Relaxed surfaces of Zr3TaScC5 (R3m)

Miller indices refer to the conventional cell with roughly a = 3.3 Å, c = 40.2 Å. A slab's termination, or an adsorbate's site, needn't be the most stable one. Unless it was free, the lattice is the bulk crystal's, which may come from another functional.

A (1 0 -1 10) slab (20 C, 4 Sc, 4 Ta and 12 Zr atoms), relaxed in r2SCAN with the first 20 atoms held:
40
Lattice="3.2874 0 0 0 16.4621 0 0 0 22.121" pbc="T T F"
Sc 1.644 1.591 6.343
C 0 3.302 6.297
C 0 6.707 6.313
C 0 16.294 6.341
Zr 1.644 4.854 6.364
C 0 9.729 6.427
Zr 1.644 11.403 6.435
C 0 13.006 6.356
Zr 1.644 14.731 6.374
Ta 1.644 8.164 6.521
Sc 0 3.217 8.646
C 1.644 4.927 8.601
C 1.644 8.255 8.576
Zr 0 16.413 8.628
C 1.644 1.537 8.67
Zr 0 6.483 8.665
Ta 0 9.779 8.662
C 1.644 11.346 8.718
Zr 0 13.075 8.66
C 1.644 14.677 8.691
C 0 6.569 10.94
C 0 9.872 10.928
Ta 1.644 11.383 10.921
Zr 1.644 14.754 10.936
Zr 1.644 1.606 10.962
Sc 1.644 4.854 10.992
Zr 1.644 8.103 10.995
C 0 12.989 11.005
C 0 16.32 11.036
C 0 3.182 11.051
Ta 0 13.045 13.057
Zr 0 9.804 13.21
C 1.644 11.52 13.164
Zr 0 3.233 13.28
C 1.644 4.824 13.331
Sc 0 6.506 13.29
C 1.644 8.25 13.27
C 1.644 14.543 13.288
Zr 0 16.323 13.271
C 1.644 1.47 13.35

A (1 0 -1 10) slab (20 C, 4 Sc, 4 Ta and 12 Zr atoms), relaxed in r2SCAN with the first 20 atoms held:
40
Lattice="3.2874 0 0 0 16.4621 0 0 0 22.121" pbc="T T F"
C 1.644 1.479 6.285
C 1.644 4.825 6.315
Sc 0 6.503 6.349
C 1.644 14.548 6.3
Zr 0 3.238 6.373
C 1.644 8.252 6.356
Zr 0 9.798 6.408
C 1.644 11.521 6.428
Zr 0 16.338 6.352
Ta 0 13.055 6.513
C 0 3.179 8.625
Sc 1.644 4.858 8.648
Zr 1.644 8.124 8.629
Ta 1.644 11.42 8.632
C 0 12.987 8.576
Zr 1.644 14.716 8.634
C 0 16.318 8.604
Zr 1.644 1.592 8.667
C 0 6.569 8.694
C 0 9.896 8.718
Zr 0 6.451 10.914
Ta 0 9.817 10.901
C 1.644 11.359 10.921
C 1.644 1.528 10.957
Sc 0 3.214 10.99
C 1.644 8.254 11
Zr 0 13.082 10.953
C 1.644 14.675 10.975
Zr 0 16.423 11.006
C 1.644 4.922 11.051
Ta 1.644 8.172 13.051
C 0 9.727 13.171
Zr 1.644 11.397 13.186
Sc 1.644 1.593 13.295
C 0 3.306 13.336
Zr 1.644 4.869 13.266
C 0 6.712 13.279
C 0 13.004 13.272
Zr 1.644 14.728 13.262
C 0 16.299 13.294

A (1 0 -1 10) slab with F added as an adsorbate (40 C, 1 F, 8 Sc, 8 Ta and 24 Zr atoms), relaxed in r2SCAN with the first 40 atoms held:
81
Lattice="6.5749 0 0 0 16.4621 0 0 0 22.121" pbc="T T F"
C 1.644 1.479 6.285
C 4.931 1.479 6.285
C 1.644 4.825 6.315
C 4.931 4.825 6.315
Sc 0 6.503 6.349
Sc 3.287 6.503 6.349
C 1.644 14.548 6.3
C 4.931 14.548 6.3
Zr 0 3.238 6.373
Zr 3.287 3.238 6.373
C 1.644 8.252 6.356
C 4.931 8.252 6.356
Zr 0 9.798 6.408
Zr 3.287 9.798 6.408
C 1.644 11.521 6.428
C 4.931 11.521 6.428
Zr 0 16.338 6.352
Zr 3.287 16.338 6.352
Ta 0 13.055 6.513
Ta 3.287 13.055 6.513
C 0 3.179 8.625
C 3.287 3.179 8.625
Sc 1.644 4.858 8.648
Sc 4.931 4.858 8.648
Zr 1.644 8.124 8.629
Zr 4.931 8.124 8.629
Ta 1.644 11.42 8.632
Ta 4.931 11.42 8.632
C 0 12.987 8.576
C 3.287 12.987 8.576
Zr 1.644 14.716 8.634
Zr 4.931 14.716 8.634
C 0 16.318 8.604
C 3.287 16.318 8.604
Zr 1.644 1.592 8.667
Zr 4.931 1.592 8.667
C 0 6.569 8.694
C 3.287 6.569 8.694
C 0 9.896 8.718
C 3.287 9.896 8.718
Zr -0.001 6.454 10.913
Zr 3.288 6.454 10.913
Ta 0.024 9.838 10.927
Ta 3.264 9.838 10.927
C 1.644 11.351 10.874
C 4.931 11.364 10.933
C 1.644 1.526 10.955
C 4.931 1.525 10.957
Sc 0 3.215 10.988
Sc 3.288 3.215 10.988
C 1.644 4.923 11.049
C 4.931 4.924 11.049
C 1.644 8.263 11.003
C 4.931 8.255 10.995
Zr 0.013 13.066 10.979
Zr 3.275 13.066 10.979
C 1.644 14.668 10.98
C 4.931 14.672 10.968
Zr 0 16.42 11.004
Zr 3.288 16.42 11.004
Ta 4.931 8.183 13.045
Ta 1.643 8.167 13.054
C 3.301 9.721 13.151
C 6.562 9.722 13.151
Zr 4.931 11.402 13.199
Sc 1.644 1.592 13.296
Sc 4.931 1.59 13.293
C 3.288 3.308 13.33
C 6.574 3.308 13.33
Zr 1.644 4.871 13.265
Zr 4.931 4.872 13.264
C 0.003 6.713 13.271
C 3.285 6.713 13.271
C 3.304 13.021 13.263
C 6.559 13.021 13.263
Zr 1.644 14.736 13.268
Zr 4.931 14.718 13.266
C 0.003 16.302 13.288
C 3.285 16.302 13.288
Zr 1.644 11.401 13.524
F 1.648 11.269 15.46

A (1 0 -1 10) slab with F added as an adsorbate (40 C, 1 F, 8 Sc, 8 Ta and 24 Zr atoms), relaxed in r2SCAN with the first 40 atoms held:
81
Lattice="6.5749 0 0 0 16.4621 0 0 0 22.121" pbc="T T F"
Sc 1.644 1.591 6.343
Sc 4.931 1.591 6.343
C 0 3.302 6.297
C 3.287 3.302 6.297
C 0 6.707 6.313
C 3.287 6.707 6.313
C 0 16.294 6.341
C 3.287 16.294 6.341
Zr 1.644 4.854 6.364
Zr 4.931 4.854 6.364
C 0 9.729 6.427
C 3.287 9.729 6.427
Zr 1.644 11.403 6.435
Zr 4.931 11.403 6.435
C 0 13.006 6.356
C 3.287 13.006 6.356
Zr 1.644 14.731 6.374
Zr 4.931 14.731 6.374
Ta 1.644 8.164 6.521
Ta 4.931 8.164 6.521
Sc 0 3.217 8.646
Sc 3.287 3.217 8.646
C 1.644 4.927 8.601
C 4.931 4.927 8.601
C 1.644 8.255 8.576
C 4.931 8.255 8.576
Zr 0 16.413 8.628
Zr 3.287 16.413 8.628
C 1.644 1.537 8.67
C 4.931 1.537 8.67
Zr 0 6.483 8.665
Zr 3.287 6.483 8.665
Ta 0 9.779 8.662
Ta 3.287 9.779 8.662
C 1.644 11.346 8.718
C 4.931 11.346 8.718
Zr 0 13.075 8.66
Zr 3.287 13.075 8.66
C 1.644 14.677 8.691
C 4.931 14.677 8.691
C 0 6.578 10.947
C 3.287 6.575 10.933
C 0 9.888 10.877
C 3.287 9.869 10.934
Zr 1.643 14.754 10.934
Zr 4.932 14.754 10.934
Zr 1.644 1.61 10.96
Zr 4.931 1.61 10.96
C 0 3.182 11.048
C 3.287 3.182 11.05
Sc 1.645 4.859 10.993
Sc 4.93 4.859 10.993
Zr 1.634 8.115 11.019
Zr 4.941 8.115 11.019
Ta 1.619 11.357 10.95
Ta 4.956 11.357 10.95
C 0 12.983 11.007
C 3.287 12.989 11.001
C 0 16.318 11.034
C 3.287 16.318 11.033
C 1.654 11.531 13.145
C 4.921 11.531 13.145
Ta 3.287 13.035 13.053
Ta 0 13.05 13.059
Zr 3.287 9.791 13.231
C 1.643 1.47 13.345
C 4.932 1.47 13.345
Zr 0 3.233 13.279
Zr 3.287 3.235 13.28
C 1.641 4.819 13.322
C 4.933 4.819 13.322
Sc 0 6.499 13.299
Sc 3.287 6.518 13.299
C 1.664 8.241 13.264
C 4.911 8.241 13.264
C 1.642 14.543 13.278
C 4.933 14.543 13.278
Zr 0 16.322 13.27
Zr 3.287 16.32 13.267
Zr 0 9.795 13.545
F 0 9.991 15.478

A (1 0 -1 10) slab with F added as an adsorbate (40 C, 1 F, 8 Sc, 8 Ta and 24 Zr atoms), relaxed in r2SCAN with the first 40 atoms held:
81
Lattice="6.5749 0 0 0 16.4621 0 0 0 22.121" pbc="T T F"
Sc 1.644 1.591 6.343
Sc 4.931 1.591 6.343
C 0 3.302 6.297
C 3.287 3.302 6.297
C 0 6.707 6.313
C 3.287 6.707 6.313
C 0 16.294 6.341
C 3.287 16.294 6.341
Zr 1.644 4.854 6.364
Zr 4.931 4.854 6.364
C 0 9.729 6.427
C 3.287 9.729 6.427
Zr 1.644 11.403 6.435
Zr 4.931 11.403 6.435
C 0 13.006 6.356
C 3.287 13.006 6.356
Zr 1.644 14.731 6.374
Zr 4.931 14.731 6.374
Ta 1.644 8.164 6.521
Ta 4.931 8.164 6.521
Sc 0 3.217 8.646
Sc 3.287 3.217 8.646
C 1.644 4.927 8.601
C 4.931 4.927 8.601
C 1.644 8.255 8.576
C 4.931 8.255 8.576
Zr 0 16.413 8.628
Zr 3.287 16.413 8.628
C 1.644 1.537 8.67
C 4.931 1.537 8.67
Zr 0 6.483 8.665
Zr 3.287 6.483 8.665
Ta 0 9.779 8.662
Ta 3.287 9.779 8.662
C 1.644 11.346 8.718
C 4.931 11.346 8.718
Zr 0 13.075 8.66
Zr 3.287 13.075 8.66
C 1.644 14.677 8.691
C 4.931 14.677 8.691
C 0 6.572 10.935
C 3.287 6.572 10.937
C 0 9.881 10.934
C 3.287 9.871 10.904
Ta 1.606 11.422 10.946
Ta 4.969 11.422 10.946
Zr 1.645 1.601 10.959
Zr 4.929 1.601 10.959
C 0 3.18 11.046
C 3.287 3.179 11.05
Sc 1.644 4.852 10.989
Sc 4.931 4.852 10.989
Zr 1.642 8.107 10.992
Zr 4.933 8.107 10.992
C 0 12.968 10.988
C 3.287 12.991 11.006
Zr 1.63 14.732 10.951
Zr 4.945 14.732 10.951
C 0 16.312 11.04
C 3.287 16.318 11.029
C 1.678 11.507 13.143
C 4.897 11.507 13.143
Ta 3.287 13.04 13.06
Zr 0 9.801 13.222
Zr 3.287 9.817 13.195
C 1.642 1.477 13.343
C 4.933 1.477 13.343
Zr 0 3.234 13.276
Zr 3.287 3.231 13.276
C 1.644 4.829 13.322
C 4.931 4.829 13.322
Sc 0 6.508 13.291
Sc 3.287 6.51 13.283
C 1.639 8.254 13.26
C 4.936 8.254 13.26
Ta 0 13.07 13.324
C 1.655 14.556 13.288
C 4.92 14.556 13.288
Zr 0 16.339 13.272
Zr 3.287 16.312 13.264
F 0 12.834 15.223
